Relaxed structures from a DFT study of an O vacancy near the interface of amorphous HfO2 on amorphous In3GaZn2O8

They can include metastable forms and reference structures, such as a clean host or a free molecule. Learned potentials proposed many of the starting structures, and made any amorphous part.

A periodic cell (Ga10Hf40In30O159Zn20, charge +1, net moment 1 μB), relaxed in r2SCAN:
259
Lattice="11 0 0 0 11 0 0 0 26.6804" pbc="T T T"
O 7.92 0.917 0.018
O 4.325 5.693 0.334
In 1.711 9.219 0.293
O 5.053 10.99 0.558
Ga 0.846 4.012 0.749
O 3.456 8.216 0.763
O 10.537 5.348 0.892
In 9.657 1.747 0.968
Zn 5.048 1.876 1.082
O 0.391 7.748 1.159
O 6.96 5.251 1.391
Zn 6.903 7.342 1.415
O 7.433 9.582 1.484
O 8.856 7.277 1.608
In 9.618 9.306 1.848
O 0.577 2.55 1.92
In 1.882 0.891 2.039
O 1.935 4.963 2.027
In 4.864 9.463 1.972
O 0.711 10.138 2.005
In 3.659 6.446 2.123
Zn 7.225 0.388 2.192
In 8.861 5.175 2.233
O 3.555 2.123 2.422
Ga 0.727 6.384 2.394
O 9.249 0.321 2.517
O 6.394 2.25 2.529
Zn 5.948 4.12 2.548
O 9.14 3.136 2.772
O 5.388 7.564 2.775
O 3.147 10.355 3.019
Zn 3.015 3.733 3.347
O 2.106 7.228 3.344
O 4.568 4.985 3.538
O 5.841 10.671 3.533
O 10.496 5.772 3.63
Zn 4.325 0.846 3.794
In 1.585 9.149 3.782
Zn 7.736 2.354 3.954
In 10.965 3.414 3.964
O 10.287 8.975 4.032
O 7.776 5.543 4.069
O 0.684 1.308 4.273
In 10.001 0.078 4.55
In 5.811 6.575 4.663
In 9.235 7.215 4.654
O 1.848 3.817 4.901
O 7.35 8.077 4.918
O 8.067 0.672 4.976
In 6.691 9.94 5.327
O 3.593 1.431 5.427
O 7.104 3.102 5.655
O 9.785 3.714 5.687
Ga 8.113 4.704 5.733
O 3.964 6.91 5.779
O 1.862 9.034 5.855
In 1.622 1.464 6.174
In 2.692 5.267 6.183
O 4.774 9.748 6.333
O 6.457 5.513 6.378
O 9.209 6.163 6.534
O 10.762 0.108 6.559
Ga 3.462 8.454 6.638
Ga 4.304 0.48 6.848
Zn 5.579 3.606 6.853
In 7.689 1.448 6.966
Zn 0.463 9.344 7.099
O 7.517 10.363 7.218
O 5.626 1.595 7.426
O 1.091 5.651 7.399
O 3.893 4.229 7.466
In 10.645 4.12 7.595
O 2.739 0.398 7.777
Ga 9.216 7.527 7.785
O 0.907 2.42 7.913
O 9.123 2.39 8.07
Zn 6.48 6.157 8.152
O 3.013 8.17 8.447
In 10.395 0.707 8.598
O 7.596 7.671 8.653
O 6.449 4.143 8.754
Zn 1.428 6.775 8.956
O 0.619 9.881 8.965
O 10.428 7.217 9.146
In 7.079 9.765 9.139
Zn 5.46 1.393 9.443
Zn 2.106 2.176 9.417
In 4.42 4.508 9.513
O 9.886 4.526 9.515
In 2.753 10.067 9.461
O 4.982 10.474 9.592
O 7.33 1.232 9.745
O 9.13 10.126 9.733
In 8.075 3.373 9.775
O 5.377 6.473 9.75
O 4.026 2.525 9.898
O 2.725 5.677 10.112
Ga 10.565 8.863 10.275
O 10.481 1.363 10.546
In 3.744 7.419 10.633
O 2.328 0.629 10.73
Ga 9.759 6.01 10.69
O 1.291 7.856 10.773
O 1.613 3.098 11.148
In 6.964 7.098 11.143
O 6.594 9.118 11.135
O 7.984 5.324 11.181
In 8.624 0.642 11.296
O 9.158 7.732 11.264
O 3.489 9.236 11.515
Ga 5.128 10.185 11.59
O 8.552 2.784 11.789
Zn 0.8 0.417 11.852
In 10.651 3.097 11.869
In 3.569 2.015 11.968
In 2.022 4.939 11.994
O 4.002 4.134 12.103
O 10.832 5.296 12.068
O 10.844 9.72 12.053
O 5.425 0.946 12.236
O 5.173 6.853 12.466
In 1.339 8.344 12.808
Zn 8.05 4.327 12.91
O 8.041 10.693 13.012
In 9.107 8.816 13.08
O 10.764 1.419 13.195
Ga 4.936 5.185 13.241
O 2.571 1.01 13.545
O 2.188 6.464 13.451
O 5.169 9.88 13.642
O 6.373 4.187 13.748
O 1.084 3.85 13.834
O 7.638 7.61 13.897
O 10.633 7.577 13.905
Zn 5.784 8.053 13.961
Hf 6.345 0.433 14.22
O 9.271 4.62 14.369
Hf 0.061 5.659 14.367
Zn 3.352 10.397 14.355
Hf 1.155 2.012 14.721
O 2.253 8.778 14.68
Zn 9.77 0.674 14.767
O 4.307 5.33 14.998
O 5.195 1.956 15.055
O 8.052 0.384 15.406
Hf 3.089 6.971 15.395
O 0.488 10.942 15.404
Zn 8.279 6.745 15.485
O 10.401 2.407 15.694
Hf 5.825 3.915 15.729
O 4.864 7.99 15.661
O 1.494 5.813 15.929
O 2.453 2.438 16.208
O 10.005 5.991 16.231
O 5.804 10.776 16.158
O 7.493 2.803 16.326
O 6.987 5.451 16.337
O 3.087 10.766 16.302
Hf 9.25 3.907 16.391
Hf 1.363 9.735 16.698
Hf 4.337 1.248 16.834
O 7.637 7.964 16.989
Hf 5.792 8.941 17.186
Hf 7.778 0.932 17.327
O 4.698 3.408 17.32
O 2.477 7.829 17.291
O 10.791 8.299 17.384
O 0.091 4.107 17.604
Hf 0.609 6.42 17.687
O 9.474 10.69 17.656
Hf 1.972 3.325 17.917
O 8.609 4.644 18.197
O 5.931 1.277 18.31
O 9.191 2.061 18.297
Hf 7.07 6.02 18.318
Hf 9.022 8.813 18.319
O 5.298 7.383 18.404
O 4.478 9.889 18.529
O 7.209 10.029 18.508
O 1.279 10.662 18.491
O 3.344 1.904 18.668
O 2.164 5.166 18.74
O 0.861 2.125 19.122
Hf 10.456 0.553 19.252
O 5.976 4.823 19.333
Hf 5.235 3.008 19.434
Hf 10.014 3.663 19.437
Hf 3.602 8.134 19.38
O 10.655 5.862 19.515
O 8.328 7.187 19.469
O 1.475 7.703 19.746
O 9.995 9.475 19.995
Hf 5.888 10.686 20.035
Hf 2.49 0.662 20.077
O 6.806 2.426 20.513
O 4.5 1.014 20.723
O 9.803 1.93 20.733
O 8.683 4.495 20.73
Hf 1.508 5.761 20.653
O 3.617 6.562 20.662
O 2.706 9.694 20.739
O 5.072 9.016 20.911
O 0.626 0.171 21.014
O 0.465 3.975 21.044
O 4.277 3.67 21.136
Hf 9.274 6.337 21.135
Hf 0.691 9.06 21.192
O 7.315 10.634 21.395
O 2.291 1.904 21.717
O 0.084 6.96 21.89
Hf 7.487 3.45 22.008
Hf 0.309 2.126 22.088
O 8.01 7.59 22.099
Hf 4.389 5.464 22.213
O 6.401 5.167 22.399
O 2.252 5.61 22.542
Hf 4.142 2.113 22.648
Hf 3.895 9.111 22.593
Hf 8.188 9.504 22.678
O 1.947 8.546 22.829
O 10.203 9.375 22.803
O 4.208 0 23.13
O 8.849 5.33 23.095
O 6.186 2.322 23.271
O 8.888 2.574 23.302
O 4.779 7.344 23.286
O 4.019 4.015 23.619
O 0.587 0.634 23.74
O 0.436 3.213 23.829
Hf 7.258 6.55 23.812
Hf 1.344 6.841 23.824
O 7.266 8.611 24.282
O 8.603 10.885 24.29
Hf 9.725 4.162 24.55
O 3.196 1.786 24.563
Hf 7.508 1.676 24.706
Hf 10.501 10.203 24.699
O 10.924 5.875 24.896
O 3.726 9.171 24.884
O 6.13 0.149 24.962
O 5.744 5.763 25.001
O 2.79 6.267 25.061
Hf 4.125 0.086 25.285
Hf 1.173 1.842 25.279
O 0.582 8.458 25.262
O 8.052 3.471 25.521
O 8.402 6.247 25.51
Hf 3.848 4.275 25.586
Hf 4.469 7.346 25.595
Hf 7.292 9.835 26.086
O 10.857 0.495 26.231
O 10.599 3.062 26.209
O 9.294 9.101 26.236
O 5.287 3.08 26.302
O 2.172 3.462 26.285
Zn 6.718 4.62 26.287
Hf 10.04 7.08 26.342
O 2.385 0.266 26.554
O 6.018 8.26 26.576

A periodic cell (Ga10Hf40In30O159Zn20, charge +2), relaxed in r2SCAN:
259
Lattice="11 0 0 0 11 0 0 0 26.6804" pbc="T T T"
O 7.918 0.914 0.049
O 4.316 5.69 0.344
In 1.704 9.213 0.316
O 5.044 0.01 0.592
Ga 0.843 4.012 0.757
O 3.454 8.218 0.78
O 10.528 5.343 0.893
In 9.658 1.734 0.987
Zn 5.046 1.903 1.101
O 0.392 7.738 1.183
O 6.945 5.253 1.389
Zn 6.906 7.342 1.42
O 7.43 9.579 1.492
O 8.857 7.284 1.68
O 0.579 2.545 1.935
In 9.613 9.319 1.875
O 1.919 4.965 2.05
In 4.864 9.472 1.992
O 0.705 10.127 2.04
In 1.886 0.876 2.056
In 3.64 6.453 2.126
Zn 7.213 0.399 2.168
In 8.852 5.15 2.211
O 3.54 2.132 2.424
Ga 0.716 6.387 2.428
O 9.234 0.323 2.57
O 6.362 2.262 2.589
Zn 5.962 4.149 2.604
O 9.115 3.115 2.762
O 5.376 7.568 2.774
O 3.153 10.357 3.051
Zn 3.005 3.732 3.353
O 2.094 7.226 3.394
O 4.537 5.003 3.564
O 10.475 5.751 3.636
O 5.865 10.68 3.558
Zn 4.358 0.874 3.778
In 1.584 9.16 3.829
In 10.957 3.389 3.928
Zn 7.739 2.297 3.989
O 7.732 5.528 4.028
O 10.28 8.979 4.099
O 0.695 1.284 4.29
In 10.006 0.081 4.612
In 9.175 7.216 4.584
In 5.784 6.615 4.652
O 1.828 3.798 4.925
O 7.326 8.101 4.947
O 8.095 0.69 5.096
O 3.621 1.483 5.406
In 6.707 9.984 5.368
O 9.775 3.643 5.638
O 7.121 3.074 5.7
Ga 8.094 4.676 5.673
O 3.957 6.963 5.819
O 1.854 9.14 5.911
In 2.699 5.303 6.129
In 1.648 1.551 6.162
O 6.406 5.486 6.307
O 9.172 6.112 6.423
O 4.775 9.78 6.382
O 10.753 0.174 6.643
Ga 3.438 8.509 6.657
Ga 4.316 0.53 6.821
Zn 5.546 3.587 6.808
In 7.723 1.509 7.124
Zn 0.484 9.423 7.235
O 7.466 10.413 7.285
O 5.626 1.623 7.442
O 3.862 4.23 7.426
O 1.104 5.692 7.368
In 10.655 4.183 7.485
O 2.765 0.527 7.788
O 0.919 2.509 7.924
Zn 6.384 6.133 8.051
Ga 9.18 6.91 8.064
O 9.166 2.662 8.188
O 10.513 8.095 8.267
O 2.993 8.229 8.492
In 10.465 0.885 8.635
O 6.428 4.159 8.724
O 7.572 7.538 8.689
Zn 1.399 6.842 8.88
O 9.738 5.4 9.123
In 7.086 9.639 9.125
O 0.705 10.147 9.141
Zn 5.468 1.408 9.448
Zn 2.138 2.201 9.431
In 2.801 10.181 9.441
In 4.374 4.497 9.463
O 7.347 1.418 9.682
O 5.405 6.389 9.706
O 9.052 10.239 9.73
O 4.95 10.509 9.659
In 8.035 3.535 9.845
O 4.036 2.541 9.919
O 2.744 5.771 10.111
Ga 10.474 8.985 10.083
O 10.462 1.4 10.613
O 0.593 7.404 10.621
In 3.91 7.43 10.574
O 2.393 0.676 10.813
Ga 9.972 6.177 10.882
O 6.396 8.967 11.037
O 1.546 3.132 11.092
In 6.997 6.994 11.077
O 9.052 7.801 11.079
O 8.124 5.293 11.231
In 8.546 0.716 11.266
O 3.259 9.124 11.471
Ga 5.052 10.155 11.608
Zn 0.794 0.368 11.803
O 8.578 2.808 11.808
In 2.031 4.922 11.937
In 3.601 2.016 12.014
O 10.901 9.642 11.953
In 10.686 3.007 12.09
O 3.988 4.112 12.108
O 10.828 5.168 12.133
O 5.444 0.917 12.228
O 5.211 6.803 12.429
In 1.329 8.261 12.687
O 7.976 10.631 12.919
Zn 8.054 4.318 12.961
In 9.118 8.813 12.989
Ga 4.925 5.161 13.245
O 10.79 1.267 13.253
O 2.177 6.432 13.38
O 2.625 1.005 13.595
O 5.114 9.825 13.568
O 6.361 4.156 13.739
O 1.071 3.752 13.849
O 10.602 7.488 13.76
O 7.674 7.598 13.857
Zn 5.813 8.017 13.929
Hf 6.329 0.386 14.209
O 9.31 4.534 14.381
Hf 0.079 5.608 14.366
Zn 3.316 10.34 14.369
O 2.234 8.722 14.609
Hf 1.185 1.916 14.782
Zn 9.794 0.601 14.855
O 4.305 5.317 14.991
O 5.219 1.926 15.053
O 8.039 0.346 15.378
Hf 3.091 6.977 15.375
O 0.517 10.892 15.449
Zn 8.292 6.749 15.476
O 4.883 7.97 15.629
O 10.411 2.345 15.73
Hf 5.835 3.894 15.734
O 1.508 5.794 15.897
O 5.777 10.719 16.115
O 2.48 2.409 16.233
O 10.018 5.974 16.204
O 7.507 2.778 16.324
O 7.007 5.43 16.321
O 3.089 10.727 16.312
Hf 9.268 3.869 16.401
Hf 4.344 1.217 16.833
Hf 1.381 9.689 16.758
O 7.651 7.943 16.981
Hf 5.799 8.909 17.179
Hf 7.794 0.917 17.322
O 4.713 3.381 17.318
O 2.475 7.81 17.256
O 10.795 8.268 17.396
O 0.111 4.095 17.6
Hf 0.618 6.384 17.673
O 9.488 10.677 17.655
Hf 1.994 3.307 17.937
O 8.632 4.635 18.193
O 5.947 1.249 18.296
O 9.192 2.047 18.306
Hf 7.088 5.998 18.311
Hf 9.028 8.798 18.328
O 5.307 7.357 18.396
O 4.495 9.865 18.526
O 7.215 10.01 18.49
O 1.288 10.637 18.522
O 3.362 1.88 18.678
O 2.174 5.158 18.733
O 0.87 2.109 19.126
Hf 10.46 0.542 19.268
O 5.998 4.796 19.321
Hf 5.253 2.985 19.441
Hf 10.029 3.654 19.446
Hf 3.643 8.119 19.423
O 10.672 5.856 19.512
O 8.333 7.173 19.471
O 1.514 7.702 19.757
O 10.006 9.464 19.998
Hf 5.897 10.665 20.031
Hf 2.501 0.652 20.099
O 6.825 2.403 20.515
O 4.516 0.992 20.731
O 9.814 1.926 20.742
O 8.696 4.486 20.735
Hf 1.524 5.756 20.655
O 3.641 6.524 20.664
O 2.721 9.693 20.765
O 5.073 8.991 20.913
O 0.631 0.164 21.029
O 0.482 3.966 21.044
O 4.306 3.651 21.146
Hf 9.283 6.33 21.141
Hf 0.705 9.052 21.202
O 7.325 10.604 21.386
O 2.303 1.896 21.731
O 0.096 6.956 21.886
Hf 7.499 3.435 22.012
Hf 0.32 2.119 22.102
O 8.021 7.58 22.108
Hf 4.402 5.449 22.232
O 6.415 5.154 22.41
O 2.26 5.605 22.546
Hf 3.9 9.11 22.617
Hf 4.155 2.1 22.664
Hf 8.199 9.493 22.687
O 1.954 8.542 22.845
O 10.212 9.367 22.816
O 8.864 5.325 23.107
O 4.224 10.996 23.15
O 6.198 2.31 23.28
O 8.895 2.566 23.313
O 4.782 7.338 23.294
O 4.022 3.999 23.63
O 0.591 0.628 23.757
O 0.445 3.207 23.842
Hf 7.269 6.54 23.824
Hf 1.35 6.831 23.83
O 7.276 8.602 24.29
O 8.605 10.876 24.308
O 3.2 1.775 24.582
Hf 9.733 4.153 24.561
Hf 7.512 1.671 24.721
Hf 10.507 10.194 24.713
O 10.929 5.872 24.906
O 3.733 9.167 24.897
O 6.136 0.144 24.99
O 5.747 5.759 25.009
O 2.795 6.258 25.065
Hf 4.13 0.082 25.311
Hf 1.177 1.833 25.296
O 0.585 8.448 25.28
O 8.059 3.466 25.534
O 8.408 6.252 25.531
Hf 3.846 4.27 25.596
Hf 4.471 7.34 25.604
Hf 7.302 9.82 26.092
O 10.604 3.051 26.224
O 10.858 0.484 26.252
O 5.291 3.076 26.304
O 2.175 3.456 26.305
Zn 6.714 4.607 26.292
O 9.302 9.093 26.261
Hf 10.053 7.075 26.353
O 2.381 0.255 26.575
O 6.02 8.257 26.583

A periodic cell (Ga10Hf40In30O159Zn20), relaxed in r2SCAN:
259
Lattice="11 0 0 0 11 0 0 0 26.6804" pbc="T T T"
O 4.284 5.722 0.327
In 1.71 9.24 0.277
O 5.05 0.042 0.54
O 3.452 8.239 0.743
Ga 0.811 4.075 0.769
In 9.625 1.814 0.957
O 10.512 5.41 0.989
Zn 5.121 1.931 1.101
O 0.367 7.8 1.163
O 6.974 5.285 1.414
Zn 6.869 7.341 1.4
O 8.82 7.344 1.521
O 7.437 9.666 1.484
O 0.578 2.56 1.887
In 9.616 9.341 1.872
In 4.889 9.48 1.934
O 0.726 10.193 1.947
In 1.913 0.927 1.982
O 1.856 4.977 2.119
In 3.639 6.454 2.131
Zn 7.252 0.407 2.319
O 3.573 2.153 2.403
In 8.839 5.333 2.4
Ga 0.661 6.45 2.448
O 9.271 0.38 2.511
O 6.397 2.237 2.614
O 9.147 3.201 2.733
Zn 6.103 4.164 2.738
O 5.372 7.578 2.775
O 3.179 10.402 2.961
Zn 3.027 3.75 3.336
O 2.097 7.285 3.305
O 4.538 4.992 3.508
O 5.842 10.629 3.559
In 1.62 9.22 3.724
Zn 4.374 0.883 3.753
O 10.386 6.043 3.75
In 10.975 3.371 3.906
Zn 7.808 2.4 4.011
O 10.369 9.116 4.012
O 7.528 5.171 4.075
O 0.752 1.311 4.237
In 10.039 0.157 4.558
In 5.823 6.521 4.643
O 7.454 7.959 4.797
O 1.855 3.746 4.93
O 8.076 0.635 4.971
In 9.552 7.522 5.155
In 6.748 9.815 5.277
O 3.633 1.389 5.418
O 9.803 3.696 5.592
O 7.067 2.982 5.757
Ga 8.035 4.592 5.829
O 3.942 6.804 5.755
O 1.953 8.916 5.762
In 1.686 1.672 6.121
In 2.65 5.227 6.229
O 4.83 9.624 6.311
O 6.322 5.445 6.365
O 10.816 0.183 6.545
Ga 3.513 8.342 6.62
Ga 4.271 0.332 6.796
Zn 5.491 3.501 6.862
In 7.629 1.344 7.007
Zn 1.014 9.757 7.108
O 7.541 10.259 7.176
O 5.55 1.462 7.433
O 1 5.606 7.383
O 3.796 4.101 7.494
O 8.764 5.282 7.457
O 2.652 0.162 7.65
In 10.551 4.038 7.641
Ga 9.168 7.111 7.721
O 0.936 2.407 7.933
O 9.11 2.327 8.057
Zn 6.534 5.989 8.158
O 3.003 8.11 8.429
In 10.355 0.634 8.575
O 7.596 7.575 8.673
O 6.354 3.996 8.787
Zn 1.401 6.725 8.945
O 0.616 9.852 8.973
O 10.382 7.091 9.14
In 7.084 9.665 9.088
Zn 5.435 1.323 9.433
Zn 2.054 2.157 9.47
In 4.369 4.435 9.536
In 2.757 9.995 9.513
O 4.958 10.395 9.591
O 7.317 1.14 9.657
In 8.066 3.355 9.731
O 5.361 6.384 9.729
O 9.119 10.061 9.71
O 10.076 4.275 9.775
O 3.989 2.44 9.897
O 2.685 5.633 10.133
Ga 10.536 8.795 10.232
O 10.459 1.286 10.518
In 3.761 7.344 10.638
O 2.31 0.578 10.738
Ga 9.81 5.949 10.709
O 1.26 7.848 10.732
In 7.001 7.06 11.028
O 8.016 5.274 11.126
O 6.622 9.085 11.116
In 8.573 0.585 11.248
O 1.638 3.043 11.215
O 9.177 7.681 11.275
O 3.497 9.164 11.527
Ga 5.144 10.13 11.584
In 10.6 3.096 11.676
O 8.483 2.712 11.752
Zn 0.763 0.406 11.85
In 3.582 1.973 11.968
O 10.837 9.699 12.039
O 4.042 4.111 12.068
In 2.038 4.893 12.055
O 10.86 5.289 12.14
O 5.443 0.908 12.205
O 5.243 6.836 12.431
In 1.352 8.341 12.776
Zn 8.075 4.271 12.886
O 8.053 10.68 13.007
In 9.126 8.796 13.071
O 10.786 1.503 13.158
Ga 4.969 5.178 13.208
O 2.275 6.503 13.411
O 2.599 1.008 13.56
O 5.182 9.864 13.627
O 6.4 4.187 13.739
O 1.189 3.91 13.91
O 7.668 7.639 13.944
O 10.669 7.575 13.902
Zn 5.81 8.034 13.941
Hf 6.356 0.431 14.203
O 9.263 4.621 14.369
Hf 0.055 5.655 14.365
Zn 3.368 10.387 14.354
Zn 9.781 0.717 14.714
Hf 1.171 2.054 14.685
O 2.25 8.789 14.673
O 5.207 1.963 15.039
O 4.322 5.338 14.96
O 8.063 0.439 15.382
Hf 3.102 6.987 15.372
O 0.478 10.949 15.374
Zn 8.288 6.752 15.506
O 4.877 7.999 15.648
O 10.425 2.429 15.682
Hf 5.829 3.934 15.717
O 1.502 5.856 15.922
O 5.818 10.784 16.141
O 2.46 2.43 16.208
O 10.007 5.998 16.23
O 7.495 2.831 16.325
O 6.962 5.48 16.34
O 3.097 10.769 16.296
Hf 9.262 3.912 16.39
Hf 1.358 9.758 16.673
Hf 4.334 1.264 16.818
O 7.635 7.981 16.998
Hf 5.792 8.957 17.179
Hf 7.781 0.956 17.309
O 4.694 3.43 17.303
O 2.484 7.858 17.291
O 10.788 8.322 17.373
O 0.099 4.131 17.599
O 9.469 10.714 17.646
Hf 0.619 6.45 17.68
Hf 1.978 3.346 17.902
O 8.609 4.672 18.186
O 5.931 1.301 18.291
O 9.202 2.093 18.269
Hf 7.067 6.042 18.317
Hf 9.021 8.838 18.317
O 5.294 7.408 18.404
O 4.482 9.915 18.52
O 7.208 10.054 18.502
O 1.276 10.695 18.471
O 3.349 1.928 18.659
O 2.165 5.189 18.735
O 0.869 2.155 19.115
Hf 10.461 0.582 19.234
O 5.969 4.845 19.325
Hf 5.229 3.029 19.424
Hf 10.015 3.697 19.43
Hf 3.59 8.167 19.366
O 10.654 5.892 19.506
O 8.323 7.216 19.468
O 1.467 7.733 19.738
O 9.997 9.506 19.985
Hf 5.886 10.716 20.028
Hf 2.486 0.697 20.072
O 6.809 2.453 20.492
Hf 1.504 5.793 20.647
O 4.498 1.049 20.714
O 9.803 1.96 20.713
O 8.675 4.529 20.715
O 3.609 6.596 20.651
O 2.7 9.727 20.728
O 5.067 9.057 20.911
O 0.622 0.203 21.003
O 0.456 4.01 21.039
O 4.279 3.705 21.128
Hf 9.269 6.371 21.134
Hf 0.687 9.094 21.19
O 7.313 10.664 21.388
O 2.281 1.946 21.705
O 0.079 6.998 21.883
Hf 7.476 3.487 21.991
Hf 0.296 2.16 22.084
O 8.006 7.63 22.094
Hf 4.383 5.509 22.208
O 6.396 5.205 22.397
O 2.242 5.65 22.535
Hf 4.131 2.161 22.644
Hf 3.891 9.15 22.596
Hf 8.184 9.541 22.681
O 1.948 8.577 22.822
O 10.203 9.416 22.798
O 4.174 0.051 23.123
O 8.853 5.381 23.071
O 6.171 2.358 23.242
O 8.882 2.619 23.274
O 4.785 7.377 23.273
O 4.017 4.066 23.613
O 0.591 0.687 23.729
O 0.42 3.263 23.819
Hf 7.248 6.591 23.81
Hf 1.329 6.877 23.829
O 7.258 8.65 24.285
O 8.604 10.931 24.266
Hf 9.704 4.224 24.545
O 3.196 1.859 24.569
Hf 7.502 1.717 24.681
Hf 10.499 10.256 24.697
O 6.125 0.189 24.936
O 10.931 5.907 24.931
O 3.744 9.213 24.87
O 5.749 5.81 25.024
O 2.789 6.32 25.04
O 0.578 8.506 25.25
Hf 4.119 0.138 25.279
Hf 1.154 1.913 25.272
O 8.02 3.525 25.474
O 8.41 6.265 25.48
Hf 3.847 4.296 25.589
Hf 4.463 7.382 25.599
Hf 7.289 9.902 26.097
O 10.833 0.579 26.204
O 10.576 3.148 26.207
O 9.289 9.159 26.215
O 5.292 3.109 26.291
O 2.15 3.53 26.301
Zn 6.718 4.651 26.327
Hf 10.01 7.129 26.363
O 2.369 0.301 26.513
O 6.005 8.322 26.595
O 7.916 0.981 26.654
